Relaxed crystal structures

Li3Ca3AsP2 (P-62m), relaxed in r2SCAN:
{"group": "P-62m", "cell": {"a": 7.021, "c": 4.174}, "sites": [["Ca", "3g", 0.5733, 0, 0.5], ["Li", "3f", 0.24, 0, 0], ["P", "2c", "1/3", "2/3", 0], ["As", "1b", 0, 0, 0.5]]}

CaAs (P-62m), relaxed in r2SCAN:
{"group": "P-62m", "cell": {"a": 7.862, "c": 5.91}, "sites": [["Ca", "3f", 0.3156, 0, 0], ["Ca", "3g", 0.6498, 0, 0.5], ["As", "2e", 0, 0, 0.2886], ["As", "4h", "1/3", "2/3", 0.2163]]}

Ca2Be3SiAs2 (P63/mmc), relaxed in r2SCAN:
{"group": "P6_3/mmc", "cell": {"a": 3.908, "c": 21.953}, "sites": [["Ca", "4e", 0, 0, 0.154], ["As", "4f", "1/3", "2/3", 0.0675], ["Be", "4f", "1/3", "2/3", 0.9615], ["Be", "2c", "1/3", "2/3", 0.25], ["Si", "2d", "1/3", "2/3", 0.75]]}

Ca3Be3AsP3 (P63mc), relaxed in r2SCAN:
{"group": "P6_3mc", "cell": {"a": 3.802, "c": 29.39}, "sites": [["Ca", "2b", "1/3", "2/3", 0], ["Ca", "2b", "1/3", "2/3", 0.2232], ["Ca", "2b", "1/3", "2/3", 0.3763], ["P", "2b", "1/3", "2/3", 0.566], ["P", "2a", 0, 0, 0.1625], ["P", "2b", "1/3", "2/3", 0.7974], ["Be", "2a", 0, 0, 0.085], ["Be", "2b", "1/3", "2/3", 0.6406], ["Be", "2a", 0, 0, 0.2981], ["As", "2a", 0, 0, 0.4365]]}

Ca2Be2AsP3 (Pm), relaxed in r2SCAN:
{"group": "Pm", "cell": {"a": 3.761, "b": 3.698, "c": 10.15, "beta": 91.41}, "sites": [["As", "1a", 0.06, 0, 0], ["P", "1b", 0.4712, 0.5, 0.0083], ["Ca", "1b", 0.9962, 0.5, 0.2317], ["Ca", "1a", 0.532, 0, 0.7751], ["P", "1a", 0.5064, 0, 0.3792], ["P", "1b", 0.0224, 0.5, 0.6284], ["Be", "1a", 0.0147, 0, 0.5039], ["Be", "1b", 0.5142, 0.5, 0.5035]]}

Ca2AsCl (R-3m), relaxed in r2SCAN:
{"group": "R-3m", "cell": {"a": 4.266, "c": 20.289}, "sites": [["As", "3a", 0, 0, 0], ["Cl", "3b", 0, 0, 0.5], ["Ca", "6c", 0, 0, 0.2604]]}
